Relaxed structures from a DFT study of these cases:
- bis(cyclopentadienyl)ruthenium adsorbed on a full inhibitor layer of 3-hexyne (bound by hexyne → C6H9* + ½ H2; 2.7 per nm²) on bare Cu(111)
- the reaction RuCp2 → C10H9Ru* + H* (by C-H scission; RuCp2 = bis(cyclopentadienyl)ruthenium) at a full inhibitor layer of 3-hexyne (bound by hexyne → C6H9* + ½ H2; 2.7 per nm²) on bare Cu(111)
- bis(cyclopentadienyl)ruthenium adsorbed on a full inhibitor layer of 3-hexyne (bound by hexyne → C6H9* + ½ H2; 2.7 per nm²), less one molecule per cell, on bare Cu(111)
- the reaction RuCp2 → C10H9Ru* + H* (by C-H scission; RuCp2 = bis(cyclopentadienyl)ruthenium) at a full inhibitor layer of 3-hexyne (bound by hexyne → C6H9* + ½ H2; 2.7 per nm²), less one molecule per cell, on bare Cu(111)

They can include metastable forms and reference structures, such as a clean host or a free molecule. Learned potentials proposed many of the starting structures, and made any amorphous part.

A slab (C28Cu108H37Ru), relaxed in r2SCAN+rVV10 with the first 54 atoms held:
174
Lattice="13.0813 0 0 -6.5407 11.3288 0 0 0 25" pbc="T T F"
Cu 2.907 0 6
Cu 7.267 0 6
Cu 11.628 0 6
Cu 0.727 1.259 6
Cu 5.087 1.259 6
Cu 9.448 1.259 6
Cu -1.454 2.518 6
Cu 2.907 2.518 6
Cu 7.267 2.518 6
Cu 0.727 3.776 6
Cu 5.087 3.776 6
Cu 9.448 3.776 6
Cu -1.454 5.035 6
Cu 2.907 5.035 6
Cu 7.267 5.035 6
Cu -3.634 6.294 6
Cu 0.727 6.294 6
Cu 5.087 6.294 6
Cu -1.454 7.553 6
Cu 2.907 7.553 6
Cu 7.267 7.553 6
Cu -3.634 8.811 6
Cu 0.727 8.811 6
Cu 5.087 8.811 6
Cu -5.814 10.07 6
Cu -1.453 10.07 6
Cu 2.907 10.07 6
Cu 1.454 0 8.056
Cu 5.814 0 8.056
Cu 10.174 0 8.056
Cu -0.727 1.259 8.056
Cu 3.634 1.259 8.056
Cu 7.994 1.259 8.056
Cu 1.454 2.518 8.056
Cu 5.814 2.518 8.056
Cu 10.174 2.518 8.056
Cu -0.727 3.776 8.056
Cu 3.634 3.776 8.056
Cu 7.994 3.776 8.056
Cu -2.907 5.035 8.056
Cu 1.454 5.035 8.056
Cu 5.814 5.035 8.056
Cu -0.727 6.294 8.056
Cu 3.634 6.294 8.056
Cu 7.994 6.294 8.056
Cu -2.907 7.553 8.056
Cu 1.454 7.553 8.056
Cu 5.814 7.553 8.056
Cu -5.087 8.811 8.056
Cu -0.727 8.811 8.056
Cu 3.634 8.811 8.056
Cu -2.907 10.07 8.056
Cu 1.454 10.07 8.056
Cu 5.814 10.07 8.056
Cu 6.542 11.309 10.042
Cu 2.188 1.219 10.117
Cu 6.524 1.236 10.106
Cu 10.897 1.233 10.12
Cu -0.05 2.47 10.138
Cu 4.359 2.506 10.085
Cu 8.712 2.489 10.076
Cu 2.158 3.747 10.056
Cu 10.896 3.729 10.087
Cu 6.525 3.804 10.083
Cu 0.004 5.031 10.1
Cu 8.695 5.02 10.094
Cu 4.345 5.055 10.094
Cu -2.179 6.283 10.088
Cu 2.164 6.282 10.089
Cu 6.507 6.311 10.099
Cu -0.01 7.537 10.143
Cu 8.712 7.543 10.081
Cu -2.145 8.778 10.132
Cu 2.169 8.812 10.075
Cu 6.544 8.798 10.13
Cu 4.378 10.039 10.117
Cu -4.339 10.068 10.102
Cu -2.16 11.308 10.092
Cu 8.698 0.016 10.15
Cu 4.339 7.553 10.171
Cu 0.004 10.055 10.174
Cu 7.252 2.587 12.038
Cu 0.758 1.22 12.145
Cu 2.87 2.522 12.099
Cu 0.696 3.695 12.093
Cu 5.052 3.808 12.089
Cu 9.394 3.794 12.073
Cu -1.474 4.948 12.051
Cu 2.861 4.958 12.085
Cu 9.462 6.262 12.091
Cu -3.62 8.778 12.097
Cu -5.742 10.095 12.123
Cu 2.933 10.087 12.083
Cu 5.151 11.276 12.105
Cu 9.473 1.284 12.197
Cu 5.065 1.395 12.161
Cu 7.21 5.1 12.183
Cu 0.732 6.154 12.196
Cu 2.812 7.537 12.152
Cu 7.38 7.562 12.171
Cu 0.774 8.837 12.19
Cu -1.485 9.984 12.21
Cu -3.535 11.311 12.203
Cu 7.289 0.026 12.258
Cu 4.942 6.243 12.26
Cu -1.479 7.461 12.264
Cu 5.096 8.789 12.257
Cu 11.597 2.48 12.388
H -6.495 11.328 13.08
C 4.481 0.037 13.683
C 5.809 0.353 13.7
C 6.565 6.335 13.679
C 5.738 7.429 13.707
C 1.206 7.556 13.752
C 10.328 2.057 13.945
C -0.065 7.157 13.857
C 6.989 0.354 14.411
H 9.616 4.142 14.426
H -1.624 5.863 14.406
C -1.311 6.909 14.376
C 5.465 8.583 14.423
H 7.577 1.268 14.455
H 1.265 1.953 14.576
H 6.341 3.67 14.62
H 4.433 8.827 14.645
H 4.262 11.28 14.586
H 0.512 4.517 14.67
H 3.01 6.921 14.714
H 2.617 0.091 14.783
C 9.8 3.132 14.772
H 7.511 9.138 14.81
C 10.432 0.931 14.861
C 2.156 7.573 14.936
C 3.688 0.213 14.977
H 3.703 2.377 14.981
H 8.023 5.47 14.993
C 6.957 5.713 15.016
H 2.564 8.587 14.98
H -1.825 8.886 15.039
H -3.138 7.716 15.166
C 6.511 9.31 15.22
H 0.269 9.692 15.19
H 6.331 10.387 15.233
H 5.085 4.669 15.349
C -2.059 7.85 15.278
C 0.775 2.428 15.416
C 6.158 4.46 15.356
C 0.368 3.795 15.463
C 0.73 10.643 15.453
H 1.801 10.49 15.581
C 3.96 1.552 15.653
Ru -1.403 2.51 15.673
H -2.572 10.725 15.655
H 6.81 6.463 15.803
H 5.017 1.65 15.906
C 9.55 2.666 16.096
C 9.95 1.297 16.152
H 6.431 4.08 16.344
H 1.207 6.172 16.289
C 1.553 7.204 16.283
H -1.799 7.666 16.329
H 6.503 8.959 16.261
H 0.326 10.962 16.424
H 0.709 7.851 16.529
H 3.37 1.66 16.564
C 0.421 1.814 16.651
C -0.249 4.028 16.728
H 0.602 0.785 16.924
H 9.15 3.249 16.913
H 9.899 0.657 17.021
H -0.668 4.962 17.071
H 2.303 7.311 17.07
C -0.217 2.802 17.464
H -0.607 2.65 18.459

A slab (C18Cu108H27), relaxed in r2SCAN+rVV10 with the first 54 atoms held:
153
Lattice="13.0813 0 0 -6.5407 11.3288 0 0 0 25" pbc="T T F"
Cu 2.907 0 6
Cu 7.267 0 6
Cu 11.628 0 6
Cu 0.727 1.259 6
Cu 5.087 1.259 6
Cu 9.448 1.259 6
Cu -1.454 2.518 6
Cu 2.907 2.518 6
Cu 7.267 2.518 6
Cu 0.727 3.776 6
Cu 5.087 3.776 6
Cu 9.448 3.776 6
Cu -1.454 5.035 6
Cu 2.907 5.035 6
Cu 7.267 5.035 6
Cu -3.634 6.294 6
Cu 0.727 6.294 6
Cu 5.087 6.294 6
Cu -1.454 7.553 6
Cu 2.907 7.553 6
Cu 7.267 7.553 6
Cu -3.634 8.811 6
Cu 0.727 8.811 6
Cu 5.087 8.811 6
Cu -5.814 10.07 6
Cu -1.453 10.07 6
Cu 2.907 10.07 6
Cu 1.454 0 8.056
Cu 5.814 0 8.056
Cu 10.174 0 8.056
Cu -0.727 1.259 8.056
Cu 3.634 1.259 8.056
Cu 7.994 1.259 8.056
Cu 1.454 2.518 8.056
Cu 5.814 2.518 8.056
Cu 10.174 2.518 8.056
Cu -0.727 3.776 8.056
Cu 3.634 3.776 8.056
Cu 7.994 3.776 8.056
Cu -2.907 5.035 8.056
Cu 1.454 5.035 8.056
Cu 5.814 5.035 8.056
Cu -0.727 6.294 8.056
Cu 3.634 6.294 8.056
Cu 7.994 6.294 8.056
Cu -2.907 7.553 8.056
Cu 1.454 7.553 8.056
Cu 5.814 7.553 8.056
Cu -5.087 8.811 8.056
Cu -0.727 8.811 8.056
Cu 3.634 8.811 8.056
Cu -2.907 10.07 8.056
Cu 1.454 10.07 8.056
Cu 5.814 10.07 8.056
Cu 2.185 1.222 10.112
Cu 6.525 1.248 10.115
Cu 10.886 1.235 10.087
Cu -0.019 2.484 10.078
Cu 4.355 2.505 10.091
Cu 8.714 2.499 10.081
Cu 10.886 3.749 10.069
Cu 2.16 3.752 10.066
Cu 6.53 3.8 10.091
Cu -0.001 5.02 10.098
Cu 8.699 5.024 10.107
Cu 4.349 5.056 10.095
Cu -2.17 6.288 10.098
Cu 2.17 6.283 10.083
Cu 6.514 6.306 10.103
Cu 0.002 7.542 10.132
Cu 8.717 7.539 10.089
Cu -2.143 8.789 10.13
Cu 2.168 8.812 10.097
Cu 6.538 8.787 10.116
Cu 4.369 10.036 10.118
Cu -4.336 10.062 10.091
Cu -2.162 11.316 10.095
Cu 2.144 11.327 10.125
Cu 6.53 11.308 10.082
Cu 4.335 7.553 10.178
Cu 0.003 10.061 10.194
Cu 11.633 -0.001 12.124
Cu 0.726 1.222 12.125
Cu 9.458 1.274 12.133
Cu 2.863 2.518 12.109
Cu 11.615 2.474 12.138
Cu 7.285 2.6 12.069
Cu 0.697 3.675 12.114
Cu 5.067 3.805 12.093
Cu 9.436 3.766 12.123
Cu -1.482 4.933 12.076
Cu 2.872 4.955 12.082
Cu -3.6 6.262 12.109
Cu -3.618 8.783 12.098
Cu -5.767 10.093 12.079
Cu 2.915 10.1 12.108
Cu 5.058 1.387 12.169
Cu 7.227 5.101 12.193
Cu 0.719 6.112 12.152
Cu 4.956 6.254 12.249
Cu -1.453 7.493 12.245
Cu 2.799 7.535 12.178
Cu 7.383 7.559 12.171
Cu 5.099 8.835 12.242
Cu 0.752 8.856 12.238
Cu -1.49 10.023 12.217
Cu -3.577 11.316 12.192
Cu 7.281 0.06 12.274
C 4.439 0.073 13.7
C 6.544 6.382 13.673
C 0.023 7.285 13.729
C 1.368 7.398 13.685
C 5.714 7.464 13.718
C 5.766 0.298 13.779
C -1.204 7.113 14.344
C 6.997 0.393 14.39
H -1.551 6.085 14.449
C 5.386 8.634 14.381
H 7.43 1.389 14.475
H 4.341 8.846 14.593
H 3.286 2.393 14.737
H 5.749 3.915 14.712
H 3.235 7.083 14.719
H -4.012 11.319 14.709
H 7.409 9.268 14.752
C 3.564 0.254 14.943
H 1.942 4.962 14.918
H 7.889 5.189 14.857
C 6.933 5.705 14.983
C 2.169 7.111 14.955
H -1.558 9.134 14.973
H 0.66 9.68 15.039
C 6.401 9.446 15.137
H 6.191 10.516 15.056
H -2.932 8.053 15.21
C -1.843 8.122 15.252
C 1.02 10.673 15.307
H 2.111 10.665 15.258
C 3.624 1.674 15.492
C 5.876 4.712 15.453
H 4.906 5.199 15.58
C 1.777 5.793 15.612
H 7.074 6.485 15.742
H 2.019 7.946 15.65
H -2.632 10.876 15.706
H 4.644 1.942 15.774
H 0.723 5.785 15.898
H 6.388 9.18 16.201
H -1.53 7.947 16.291
H 0.727 10.878 16.345
H 2.982 1.775 16.369
H 6.165 4.257 16.403
H 2.378 5.617 16.507
